Relaxed structures from a DFT study of these cases:
- the reaction O-H* + MoO2Cl2 → O-MoO2Cl* + HCl at a full inhibitor layer of (dimethylamino)trimethylsilane (bound by SiMe3(NMe2) + H* → SiC3H9* + C2H7N; 3.4 per nm²), less one molecule per cell, on amorphous TiO2 with 4.1 OH per nm²
- MoO2Cl2 adsorbed on a full inhibitor layer of (dimethylamino)trimethylsilane (bound by SiMe3(NMe2) + H* → SiC3H9* + C2H7N; 3.4 per nm²), less one molecule per cell, on amorphous TiO2 with 4.1 OH per nm²
- the reaction O-[C3H9Si]* + MoO2Cl2 → O-MoOCl2(O[C3H9Si])* at a full inhibitor layer of (dimethylamino)trimethylsilane (bound by SiMe3(NMe2) + H* → SiC3H9* + C2H7N; 3.4 per nm²), less one molecule per cell, on amorphous TiO2 with 4.1 OH per nm²
- MoO2Cl2 adsorbed on a full inhibitor layer of (dimethylamino)trimethylsilane (bound by SiMe3(NMe2) + H* → SiC3H9* + C2H7N; 3.4 per nm²) on amorphous TiO2 with 4.1 OH per nm²
- the reaction O-[C3H9Si]* + MoO2Cl2 → O-MoOCl2(O[C3H9Si])* at a full inhibitor layer of (dimethylamino)trimethylsilane (bound by SiMe3(NMe2) + H* → SiC3H9* + C2H7N; 3.4 per nm²) on amorphous TiO2 with 4.1 OH per nm²

They can include metastable forms and reference structures, such as a clean host or a free molecule. Learned potentials proposed many of the starting structures, and made any amorphous part.

A slab (C12H38O75Si4Ti36), relaxed in r2SCAN+rVV10 with the first 47 atoms held:
165
Lattice="13 0 0 -6.5 11.2583 0 0 0 30" pbc="T T F"
O 7.145 3.862 6
O -3.152 5.491 6.403
O 4.19 3.112 6.476
O 3.922 0.177 6.751
Ti 8.773 4.061 6.781
O -2.293 8.465 6.923
O 9.6 2.466 7.042
Ti 5.65 3.967 7.07
Ti -2.344 6.75 7.475
Ti 3.905 1.723 7.724
O 5.365 5.664 7.66
Ti -2.189 10.043 7.885
O -0.652 6.258 7.987
Ti 9.406 1.253 8.396
O 8.118 4.448 8.43
O 4.618 8.38 8.356
O 4.009 11.092 8.418
O 5.609 2.754 8.466
O 7.615 0.843 8.588
O 2.293 1.978 8.579
O -0.467 9.516 8.633
O -3.709 9.711 8.83
Ti 5.281 6.845 9.042
O 4.681 0.531 9.054
O -3.212 6.684 9.059
O 7.301 7.459 9.077
O 1.489 4.777 9.332
O 6.505 10.214 9.357
Ti 4.756 9.804 9.48
Ti 6.247 1.338 9.596
Ti 8.244 5.801 9.605
Ti 0.101 5.889 9.558
Ti -5.105 9.102 9.731
O 9.809 2.031 9.945
O 3.756 6.204 9.909
Ti 1.299 1.832 10.098
Ti 0.307 9.35 10.187
O 2.165 9.78 10.227
O -0.526 1.768 10.281
O 6.402 5.481 10.282
O 0.693 7.411 10.531
Ti 2.87 4.807 10.566
O -1.097 5.112 10.661
O 4.293 3.589 10.766
O 5.373 8.192 10.752
O -0.17 11.157 10.923
O 1.778 0.325 10.963
O 6.781 2.579 11.079
Ti 10.977 1.407 11.201
O 8.896 5.036 11.15
O -1.379 8.969 11.24
O 1.808 3.078 11.34
O 4.432 10.678 11.293
Ti 5.805 4.25 11.446
O -4.349 8.803 11.434
Ti -2.459 4.938 11.829
Ti 2.683 10.114 11.956
O 8.869 0.712 12.074
O 10.747 3.06 12.1
O 1.92 5.51 12.092
Ti 1.487 7.288 12.306
Ti 5.069 7.481 12.338
Ti -2.766 8.588 12.329
O 4.64 5.577 12.415
O 3.112 8.077 12.363
O 0.933 9.359 12.436
O -2.441 6.755 12.534
Ti 7.567 1.825 12.641
Ti 2.14 0.038 12.703
Ti -0.698 10.488 12.651
O -2.662 10.675 12.706
O 6.815 6.974 12.914
O 11.82 1.172 13.121
Ti 1.785 3.346 13.195
O 6.245 3.906 13.35
O 6.406 0.709 13.509
O -5.673 10.291 13.498
O 2.053 1.599 13.583
O 5.381 8.861 13.56
O 8.501 2.793 13.838
O -2.293 4.716 13.784
Ti -1.547 2.972 13.904
O 0.176 3.634 13.937
O 0.529 6.943 13.929
Ti 7.318 8.342 13.944
O -1.257 9.114 13.887
Ti 5.359 10.755 13.893
H 0.242 6.023 14.047
O 3.431 10.429 13.953
O -3.805 8.149 14.063
O 3.19 3.977 14.182
Ti 4.731 4.858 14.193
Ti -2.984 6.405 14.411
Ti 7.595 3.98 14.949
O 4.475 6.497 14.919
O 8.464 5.539 15.009
Ti -0.503 8.316 15.293
O 1.211 9.05 15.441
O 10.856 2.454 15.517
O -1.654 6.784 15.496
H 2.471 0.231 15.641
Ti 2.716 9.976 15.607
O 5.748 11.066 15.592
H 4.668 1.42 15.684
O 6.819 8.067 15.675
O 5.786 4.222 15.782
H -4.326 9.792 16.077
Ti 5.148 7.615 16.2
H 0.673 2.465 16.317
O 3.932 8.93 16.447
C -4.445 10.825 16.401
O 8.984 0.286 16.494
H 6.206 1.204 16.521
O 8.152 3.12 16.457
C 5.187 1.581 16.634
H 2.711 3.683 16.612
Ti 9.542 1.997 16.703
O -1.188 9.06 16.792
Si 0.323 0.082 16.853
Si 5.145 3.376 17.112
C 0.397 1.903 17.212
H -3.824 10.952 17.294
H 4.692 0.96 17.384
C 3.406 3.973 17.398
H 3.383 5.059 17.511
H -0.537 2.309 17.595
H -3.445 7.027 17.64
O 5.356 6.752 17.78
H 1.175 2.071 17.961
H 6.194 6.339 18.012
H -0.455 6.356 18.135
H -4.078 8.619 18.069
H 6.274 9.327 18.236
H 3.048 3.545 18.339
C -3.337 7.863 18.336
Si -1.599 8.548 18.31
C 6.2 10.411 18.343
O 10.147 2.225 18.375
H 7.173 3.889 18.468
H 5.157 10.657 18.554
C 6.118 3.713 18.67
C -0.382 7.217 18.806
H 0.645 7.588 18.768
H 5.7 4.555 19.226
H 6.799 10.69 19.215
H 6.054 2.833 19.317
H -3.576 7.495 19.338
H -2.227 10.759 19.251
H -2.538 5.08 19.353
H -0.486 10.488 19.369
C -1.463 10.008 19.465
H 8.803 4.708 19.826
H -0.568 6.86 19.822
Si 10.265 2.699 19.956
H -0.286 3.074 20.001
C 9.851 4.513 20.059
H -0.67 1.393 20.383
C -0.985 2.427 20.535
H -1.588 9.698 20.505
H 8.052 1.797 20.589
H 9.323 0.605 20.875
C 9.074 1.667 20.95
H 10.049 4.906 21.06
H -0.9 2.651 21.602
H 9.094 1.942 22.007

A slab (C12Cl2H38MoO77Si4Ti36), relaxed in r2SCAN+rVV10 with the first 47 atoms held:
170
Lattice="13 0 0 -6.5 11.2583 0 0 0 30" pbc="T T F"
O 7.145 3.862 6
O -3.152 5.491 6.403
O 4.19 3.112 6.476
O 3.922 0.177 6.751
Ti 8.773 4.061 6.781
O -2.293 8.465 6.923
O 9.6 2.466 7.042
Ti 5.65 3.967 7.07
Ti -2.344 6.75 7.475
Ti 3.905 1.723 7.724
O 5.365 5.664 7.66
Ti -2.189 10.043 7.885
O -0.652 6.258 7.987
Ti 9.406 1.253 8.396
O 8.118 4.448 8.43
O 4.618 8.38 8.356
O 4.009 11.092 8.418
O 5.609 2.754 8.466
O 7.615 0.843 8.588
O 2.293 1.978 8.579
O -0.467 9.516 8.633
O -3.709 9.711 8.83
Ti 5.281 6.845 9.042
O 4.681 0.531 9.054
O -3.212 6.684 9.059
O 7.301 7.459 9.077
O 1.489 4.777 9.332
O 6.505 10.214 9.357
Ti 4.756 9.804 9.48
Ti 6.247 1.338 9.596
Ti 8.244 5.801 9.605
Ti 0.101 5.889 9.558
Ti -5.105 9.102 9.731
O 9.809 2.031 9.945
O 3.756 6.204 9.909
Ti 1.299 1.832 10.098
Ti 0.307 9.35 10.187
O 2.165 9.78 10.227
O -0.526 1.768 10.281
O 6.402 5.481 10.282
O 0.693 7.411 10.531
Ti 2.87 4.807 10.566
O -1.097 5.112 10.661
O 4.293 3.589 10.766
O 5.373 8.192 10.752
O -0.17 11.157 10.923
O 1.778 0.325 10.963
O 6.807 2.577 11.054
O 8.899 5.029 11.146
Ti 10.971 1.424 11.212
O -1.37 8.967 11.25
O 4.444 10.678 11.303
O 1.804 3.065 11.359
Ti 5.827 4.22 11.401
O -4.324 8.944 11.461
Ti -2.455 4.935 11.833
Ti 2.678 10.16 11.931
O 8.859 0.758 12.04
O 10.755 3.06 12.117
O 1.953 5.564 12.062
Ti 1.514 7.308 12.298
Ti 5.03 7.473 12.344
O 3.137 8.128 12.337
O 4.677 5.585 12.363
Ti -2.724 8.598 12.361
O 0.94 9.358 12.414
O -2.465 6.76 12.524
Ti -4.403 11.07 12.638
Ti 7.556 1.854 12.659
Ti -0.659 10.438 12.714
O -2.652 10.654 12.758
O 6.799 7.045 12.893
O 11.814 1.165 13.161
Ti 1.775 3.116 13.212
O 6.271 3.886 13.287
O 6.406 0.724 13.5
O -5.809 10.136 13.47
O 1.932 1.373 13.552
O -2.268 4.726 13.784
O 8.498 2.773 13.904
Ti -1.526 2.984 13.939
O 5.224 8.723 13.866
O -1.27 9.027 13.895
O 3.404 10.537 13.885
Ti 5.338 10.743 13.916
O 0.212 3.577 13.972
O 3.268 3.748 14.047
O 0.642 7.026 13.969
Ti 4.71 4.765 14.106
O -3.845 8.163 14.099
Ti 7.285 8.257 14.088
H 0.519 6.096 14.215
Ti -2.948 6.428 14.405
O 4.232 6.412 14.744
Ti 7.601 4.041 14.933
O 8.434 5.609 14.896
O 0.938 9.621 15.196
Ti -0.412 8.308 15.393
O -1.629 6.787 15.486
Ti 2.518 10.309 15.486
H 2.349 0.424 15.631
O 10.916 2.575 15.59
O 5.692 11.039 15.621
O 5.754 4.245 15.69
Ti 4.841 7.758 15.759
O 6.652 7.86 15.784
H 4.903 1.303 15.874
H -4.318 9.938 15.864
O 3.54 9.006 16.242
C -4.49 10.911 16.324
O 8.935 0.566 16.468
O 8.176 3.367 16.512
H 0.437 2.48 16.644
H 2.76 3.008 16.623
H 3.037 4.744 16.678
O 1.286 7.311 16.687
H 6.435 1.319 16.755
C 5.388 1.624 16.802
Ti 9.552 2.225 16.77
Si 0.276 0.013 16.9
O -1.144 8.954 16.901
Si 5.146 3.446 17.075
C 3.312 3.794 17.139
H -4.178 8.274 17.23
H -3.833 10.955 17.196
O 4.258 6.943 17.418
C 0.25 1.78 17.46
H 4.921 1.063 17.617
H -3.445 6.716 17.617
H -0.686 2.061 17.94
Mo 2.543 7.499 17.871
C -3.575 7.744 17.967
H 6.405 9.093 18.031
H 1.05 1.904 18.197
H 2.967 3.829 18.175
H 6.456 5.104 18.342
Si -1.92 8.535 18.315
C 6.227 10.143 18.268
O 10.059 2.359 18.476
H 5.166 10.277 18.492
C 6.05 4.113 18.555
H -0.632 6.435 18.703
H 6.891 3.471 18.815
H -4.157 7.698 18.894
Cl 2.261 9.476 18.968
H -2.788 10.81 18.96
O 2.179 6.394 19.081
H 5.214 6.952 19.186
H 6.787 10.36 19.182
C -0.904 7.317 19.288
H 5.393 4.198 19.423
C -2.088 10.075 19.359
H -1.115 10.56 19.471
H 0.01 7.756 19.688
H 8.652 4.728 19.933
H -2.611 5.036 19.883
Si 9.955 2.625 20.113
H -1.496 6.982 20.144
H 7.635 1.754 20.285
C 9.613 4.437 20.363
Cl 5.564 7.246 20.396
H -2.437 9.799 20.358
H -0.598 2.756 20.48
H 11.824 1.091 20.623
H 8.813 0.509 20.71
C 8.581 1.572 20.8
C 11.589 2.133 20.857
H 9.596 4.697 21.424
H 8.426 1.789 21.861
H 11.569 2.234 21.945

A slab (C12ClH37MoO77Si4Ti36), relaxed in r2SCAN+rVV10 with the first 47 atoms held:
168
Lattice="13 0 0 -6.5 11.2583 0 0 0 30" pbc="T T F"
O 7.145 3.862 6
O -3.152 5.491 6.403
O 4.19 3.112 6.476
O 3.922 0.177 6.751
Ti 8.773 4.061 6.781
O -2.293 8.465 6.923
O 9.6 2.466 7.042
Ti 5.65 3.967 7.07
Ti -2.344 6.75 7.475
Ti 3.905 1.723 7.724
O 5.365 5.664 7.66
Ti -2.189 10.043 7.885
O -0.652 6.258 7.987
Ti 9.406 1.253 8.396
O 8.118 4.448 8.43
O 4.618 8.38 8.356
O 4.009 11.092 8.418
O 5.609 2.754 8.466
O 7.615 0.843 8.588
O 2.293 1.978 8.579
O -0.467 9.516 8.633
O -3.709 9.711 8.83
Ti 5.281 6.845 9.042
O 4.681 0.531 9.054
O -3.212 6.684 9.059
O 7.301 7.459 9.077
O 1.489 4.777 9.332
O 6.505 10.214 9.357
Ti 4.756 9.804 9.48
Ti 6.247 1.338 9.596
Ti 8.244 5.801 9.605
Ti 0.101 5.889 9.558
Ti -5.105 9.102 9.731
O 9.809 2.031 9.945
O 3.756 6.204 9.909
Ti 1.299 1.832 10.098
Ti 0.307 9.35 10.187
O 2.165 9.78 10.227
O -0.526 1.768 10.281
O 6.402 5.481 10.282
O 0.693 7.411 10.531
Ti 2.87 4.807 10.566
O -1.097 5.112 10.661
O 4.293 3.589 10.766
O 5.373 8.192 10.752
O -0.17 11.157 10.923
O 1.778 0.325 10.963
O 6.806 2.576 11.058
O 8.899 5.028 11.146
Ti 10.971 1.425 11.212
O -1.371 8.966 11.248
O 4.443 10.682 11.302
O 1.806 3.064 11.358
Ti 5.827 4.219 11.4
O -4.325 8.945 11.461
Ti -2.455 4.937 11.833
Ti 2.677 10.163 11.93
O 8.855 0.761 12.041
O 10.754 3.061 12.118
O 1.955 5.564 12.063
Ti 1.514 7.308 12.296
Ti 5.025 7.47 12.342
O 3.135 8.132 12.334
O 4.678 5.579 12.354
Ti -2.723 8.6 12.361
O 0.94 9.359 12.414
O -2.466 6.761 12.523
Ti -4.402 11.072 12.639
Ti 7.554 1.856 12.665
Ti -0.658 10.438 12.718
O -2.652 10.656 12.757
O 6.793 7.046 12.896
O 11.821 1.168 13.161
Ti 1.781 3.117 13.211
O 6.27 3.888 13.293
O 6.402 0.727 13.504
O -5.808 10.139 13.474
O 1.933 1.374 13.554
O -2.267 4.728 13.785
O 8.494 2.772 13.916
Ti -1.518 2.989 13.935
O 5.219 8.735 13.856
O -1.271 9.025 13.891
O 3.404 10.55 13.886
Ti 5.34 10.749 13.919
O 0.218 3.584 13.969
O 3.274 3.75 14.044
O 0.641 7.028 13.965
Ti 4.712 4.77 14.105
O -3.849 8.164 14.099
Ti 7.28 8.258 14.089
H 0.52 6.099 14.213
Ti -2.947 6.432 14.402
O 4.221 6.432 14.696
Ti 7.6 4.047 14.94
O 8.433 5.613 14.891
O 0.924 9.643 15.191
Ti -0.408 8.312 15.399
O -1.631 6.792 15.485
Ti 2.508 10.325 15.482
H 2.347 0.428 15.647
O 10.93 2.572 15.587
O 5.7 11.034 15.626
O 5.754 4.273 15.703
Ti 4.815 7.772 15.732
O 6.628 7.861 15.777
H -4.296 9.937 15.856
H 5.119 1.321 16.138
O 3.528 9.027 16.241
C -4.48 10.901 16.331
O 8.938 0.574 16.483
O 8.192 3.387 16.52
H 2.825 2.946 16.628
H 2.966 4.7 16.629
H 0.442 2.448 16.696
O 1.242 7.342 16.675
Ti 9.563 2.234 16.762
O -1.158 8.959 16.899
Si -6.219 11.239 16.91
C 5.488 1.745 17.078
Si 5.154 3.574 17.144
C 3.299 3.79 17.13
H 6.537 1.469 17.178
H -4.197 8.272 17.201
H -3.822 10.942 17.203
O 4.191 6.908 17.341
C 0.254 1.738 17.503
H -3.484 6.707 17.593
H 4.937 1.254 17.885
Mo 2.519 7.458 17.854
C -3.601 7.737 17.939
H -0.682 2.015 17.987
H 6.428 9.041 18.028
H 1.057 1.852 18.239
H 2.921 3.833 18.154
Si -1.935 8.502 18.298
C 6.224 10.088 18.261
H 5.154 10.206 18.446
O 10.085 2.371 18.466
H 7.036 4.348 18.539
C 5.951 4.445 18.576
H 5.691 5.504 18.564
H -0.669 6.38 18.601
H -4.184 7.701 18.865
O 2.144 6.32 19.031
H -2.782 10.763 19.002
Cl 2.332 9.395 19.05
C -0.947 7.229 19.23
H 6.749 10.327 19.191
C -2.086 10.015 19.383
H 5.593 4.023 19.519
H -1.11 10.494 19.499
H -0.041 7.634 19.681
H 7.967 0.676 19.949
H 7.318 2.316 19.891
H -1.57 6.847 20.045
Si 9.784 2.348 20.099
H 9.237 4.758 20.189
C 8.066 1.68 20.368
H -2.432 9.721 20.378
H 10.957 0.215 20.548
H -2.053 4.48 20.536
H 12.071 1.583 20.657
C 9.938 4.1 20.71
C 11.059 1.247 20.892
H 7.825 1.622 21.433
H 9.732 4.17 21.781
H 10.951 1.247 21.98

A slab (C12H38O75Si4Ti36), relaxed in r2SCAN+rVV10 with the first 47 atoms held:
165
Lattice="13 0 0 -6.5 11.2583 0 0 0 30" pbc="T T F"
O 7.145 3.862 6
O -3.152 5.491 6.403
O 4.19 3.112 6.476
O 3.922 0.177 6.751
Ti 8.773 4.061 6.781
O -2.293 8.465 6.923
O 9.6 2.466 7.042
Ti 5.65 3.967 7.07
Ti -2.344 6.75 7.475
Ti 3.905 1.723 7.724
O 5.365 5.664 7.66
Ti -2.189 10.043 7.885
O -0.652 6.258 7.987
Ti 9.406 1.253 8.396
O 8.118 4.448 8.43
O 4.618 8.38 8.356
O 4.009 11.092 8.418
O 5.609 2.754 8.466
O 7.615 0.843 8.588
O 2.293 1.978 8.579
O -0.467 9.516 8.633
O -3.709 9.711 8.83
Ti 5.281 6.845 9.042
O 4.681 0.531 9.054
O -3.212 6.684 9.059
O 7.301 7.459 9.077
O 1.489 4.777 9.332
O 6.505 10.214 9.357
Ti 4.756 9.804 9.48
Ti 6.247 1.338 9.596
Ti 8.244 5.801 9.605
Ti 0.101 5.889 9.558
Ti -5.105 9.102 9.731
O 9.809 2.031 9.945
O 3.756 6.204 9.909
Ti 1.299 1.832 10.098
Ti 0.307 9.35 10.187
O 2.165 9.78 10.227
O -0.526 1.768 10.281
O 6.402 5.481 10.282
O 0.693 7.411 10.531
Ti 2.87 4.807 10.566
O -1.097 5.112 10.661
O 4.293 3.589 10.766
O 5.373 8.192 10.752
O -0.17 11.157 10.923
O 1.778 0.325 10.963
O 6.78 2.581 11.08
Ti 10.977 1.407 11.201
O 8.901 5.042 11.152
O -1.378 8.966 11.246
O 1.811 3.075 11.343
O 4.433 10.68 11.288
Ti 5.803 4.252 11.447
O -4.35 8.798 11.434
Ti -2.456 4.945 11.835
Ti 2.687 10.109 11.956
O 8.874 0.709 12.075
O 10.744 3.063 12.104
O 1.916 5.511 12.087
Ti 1.482 7.285 12.306
Ti 5.064 7.482 12.335
Ti -2.769 8.586 12.331
O 4.627 5.579 12.407
O 3.111 8.077 12.362
O 0.933 9.36 12.434
O -2.436 6.757 12.546
Ti 7.568 1.818 12.635
Ti 2.14 0.035 12.705
Ti -0.698 10.486 12.652
O -2.664 10.668 12.717
O 6.808 6.96 12.917
O 11.831 1.172 13.118
Ti 1.782 3.333 13.197
O 6.229 3.917 13.354
O 6.406 0.707 13.51
O 5.392 8.865 13.543
O -5.66 10.283 13.511
O 2.056 1.589 13.598
O 8.487 2.808 13.822
O -2.278 4.725 13.794
Ti -1.547 2.972 13.9
O 0.175 3.634 13.934
O 0.509 6.929 13.915
Ti 7.311 8.325 13.95
O -1.252 9.117 13.896
O 3.447 10.424 13.944
Ti 5.373 10.755 13.891
H 0.225 6.007 14.028
O -3.811 8.143 14.064
O 3.181 3.974 14.184
Ti 4.712 4.87 14.185
Ti -2.984 6.409 14.428
Ti 7.572 3.98 14.944
O 4.439 6.503 14.919
O 8.471 5.523 15.02
Ti -0.488 8.319 15.294
O 1.264 8.995 15.404
O 10.824 2.443 15.497
O -1.669 6.82 15.526
H 4.374 1.557 15.644
Ti 2.743 9.95 15.596
O 5.744 11.043 15.596
O 6.799 8.016 15.669
H -4.049 10.888 15.747
O 5.76 4.251 15.781
H 1.052 2.265 16.113
Ti 5.137 7.578 16.224
H 5.929 1.2 16.408
O 8.1 3.082 16.441
O 8.983 0.252 16.492
O 3.952 8.916 16.465
C 4.946 1.65 16.573
H 2.657 3.995 16.612
H -4.57 9.451 16.642
C -4.556 10.54 16.65
Ti 9.508 1.976 16.676
O -1.051 9.167 16.785
Si 0.275 0.072 16.894
C 0.563 1.901 17.019
Si 5.057 3.431 17.095
H -0.347 2.476 17.175
H 4.433 1.05 17.329
C 3.367 4.14 17.425
H -3.931 10.855 17.49
H 3.431 5.203 17.663
H -2.296 5.257 17.837
O 5.338 6.746 17.822
H 1.24 2.091 17.856
H 6.131 6.266 18.078
H 1.248 7.545 18.12
H -0.23 6.571 18.189
O 10.154 2.256 18.329
H 2.965 3.637 18.31
H 7.082 4.047 18.413
H 9.036 5.189 18.395
Si -0.746 8.995 18.402
H 5.852 9.583 18.421
C 5.948 10.671 18.425
H 1.129 10.626 18.469
C 6.084 3.674 18.64
C 0.277 7.442 18.614
H 4.952 11.098 18.556
C -2.924 5.088 18.716
H -3.041 8.153 18.788
H 6.107 0.13 18.921
C 0.2 10.476 19.023
H 6.221 2.717 19.151
H -0.124 3.685 19.278
H 5.59 4.357 19.335
C -2.378 8.857 19.296
H -2.887 9.822 19.336
H 6.548 10.944 19.299
H -2.713 5.89 19.428
Si 10.414 3.421 19.481
H 0.471 7.228 19.668
C -0.812 3.333 20.048
H 0.451 10.356 20.08
H -0.531 2.31 20.309
H -2.239 8.514 20.325
H 8.225 3.114 20.598
C 9.27 3.075 20.909
H -0.668 3.957 20.934
H 9.46 2.081 21.322
H 9.409 3.803 21.712

A slab (C12Cl2H38MoO77Si4Ti36), relaxed in r2SCAN+rVV10 with the first 47 atoms held:
170
Lattice="13 0 0 -6.5 11.2583 0 0 0 30" pbc="T T F"
O 7.145 3.862 6
O -3.152 5.491 6.403
O 4.19 3.112 6.476
O 3.922 0.177 6.751
Ti 8.773 4.061 6.781
O -2.293 8.465 6.923
O 9.6 2.466 7.042
Ti 5.65 3.967 7.07
Ti -2.344 6.75 7.475
Ti 3.905 1.723 7.724
O 5.365 5.664 7.66
Ti -2.189 10.043 7.885
O -0.652 6.258 7.987
Ti 9.406 1.253 8.396
O 8.118 4.448 8.43
O 4.618 8.38 8.356
O 4.009 11.092 8.418
O 5.609 2.754 8.466
O 7.615 0.843 8.588
O 2.293 1.978 8.579
O -0.467 9.516 8.633
O -3.709 9.711 8.83
Ti 5.281 6.845 9.042
O 4.681 0.531 9.054
O -3.212 6.684 9.059
O 7.301 7.459 9.077
O 1.489 4.777 9.332
O 6.505 10.214 9.357
Ti 4.756 9.804 9.48
Ti 6.247 1.338 9.596
Ti 8.244 5.801 9.605
Ti 0.101 5.889 9.558
Ti -5.105 9.102 9.731
O 9.809 2.031 9.945
O 3.756 6.204 9.909
Ti 1.299 1.832 10.098
Ti 0.307 9.35 10.187
O 2.165 9.78 10.227
O -0.526 1.768 10.281
O 6.402 5.481 10.282
O 0.693 7.411 10.531
Ti 2.87 4.807 10.566
O -1.097 5.112 10.661
O 4.293 3.589 10.766
O 5.373 8.192 10.752
O -0.17 11.157 10.923
O 1.778 0.325 10.963
O 6.794 2.58 11.06
Ti 10.975 1.417 11.209
O 8.906 5.045 11.152
O 1.817 3.08 11.334
O -1.371 8.974 11.25
O 4.435 10.679 11.294
Ti 5.811 4.243 11.437
O -4.35 8.823 11.431
Ti -2.449 4.946 11.839
Ti 2.688 10.117 11.952
O 8.872 0.713 12.063
O 10.753 3.073 12.105
O 1.917 5.517 12.103
Ti 1.481 7.294 12.315
Ti 5.06 7.465 12.33
Ti -2.775 8.598 12.325
O 4.649 5.555 12.423
O 3.107 8.073 12.351
O 0.935 9.36 12.436
O -2.439 6.769 12.533
Ti 7.575 1.835 12.63
Ti 2.132 0.002 12.7
Ti -0.687 10.478 12.653
O -2.658 10.649 12.742
O 6.809 6.972 12.902
O 11.779 1.166 13.149
Ti 1.797 3.324 13.189
O 6.278 3.877 13.322
O 6.416 0.713 13.487
O -5.707 10.279 13.489
O 2.056 1.571 13.556
O 5.357 8.841 13.559
O 8.55 2.782 13.817
O -2.258 4.746 13.807
Ti -1.547 2.979 13.919
O 0.183 3.595 13.907
O -1.221 9.086 13.911
Ti 5.342 10.738 13.901
O 0.55 7.03 13.977
O -3.828 8.173 14.039
Ti 7.283 8.326 13.96
O 3.409 10.415 13.961
O 3.211 3.936 14.182
Ti 4.75 4.812 14.196
H 0.339 6.101 14.16
Ti -3.001 6.439 14.398
Ti 7.638 3.98 14.913
O 8.444 5.572 14.947
O 4.453 6.442 14.92
Ti -0.52 8.371 15.376
H 2.363 0.261 15.546
O -1.743 6.911 15.537
O 1.11 9.243 15.492
H 5.078 1.249 15.565
O 10.937 2.51 15.575
Ti 2.714 10.016 15.632
O 5.704 10.993 15.615
O 6.767 8.014 15.676
O 5.834 4.159 15.751
H 1.636 5.715 15.945
H -0.074 5.188 16.004
H -4.263 9.797 15.985
Ti 5.096 7.558 16.213
C -4.459 10.817 16.317
H 6.623 1.07 16.4
O 8.228 3.166 16.429
O 3.842 8.853 16.441
O 9.088 0.328 16.532
C 5.593 1.407 16.517
H 0.48 2.336 16.584
H 2.95 2.973 16.572
C 0.858 5.263 16.567
O -1.481 9.495 16.674
Ti 9.611 2.052 16.75
H 1.173 4.251 16.806
Si -6.192 11.169 16.881
Si 5.369 3.163 17.056
H 5.107 0.76 17.247
H -3.817 10.996 17.184
C 3.562 3.436 17.345
C 0.287 1.681 17.436
H 3.333 4.501 17.389
O -0.085 7.679 17.597
O 5.252 6.631 17.753
H -0.643 2 17.902
H 6.041 6.151 18.025
Si 0.544 6.203 18.133
H 6.575 8.999 18.086
H 1.096 1.819 18.16
H 3.289 2.995 18.309
Mo -1.452 8.85 18.35
C 6.321 10.042 18.28
H 7.23 4.157 18.41
O 10.1 2.288 18.455
H 5.257 10.103 18.518
C 6.278 3.663 18.61
H -1.661 5.163 18.553
H 2.766 7.203 18.573
O -2.739 7.808 18.554
C -0.74 5.296 19.125
C 2.105 6.506 19.093
H 6.504 2.768 19.196
H 5.653 4.307 19.234
H 2.651 5.568 19.214
H 6.888 10.337 19.169
Cl -2.318 10.8 19.285
H -0.359 4.299 19.363
H 7.764 0.713 19.715
H 2.631 10.865 19.659
Si 9.908 1.922 20.068
H -0.986 5.798 20.063
H 1.902 6.909 20.084
C 8.729 0.483 20.175
H 11.998 0.594 20.267
Cl -0.129 8.762 20.275
H 8.266 3.713 20.604
H -0.717 2.287 20.684
C 11.572 1.463 20.77
H 9.928 4.28 20.79
C 9.261 3.429 20.947
H 8.535 0.194 21.21
H 11.476 1.218 21.831
H 9.204 3.245 22.023
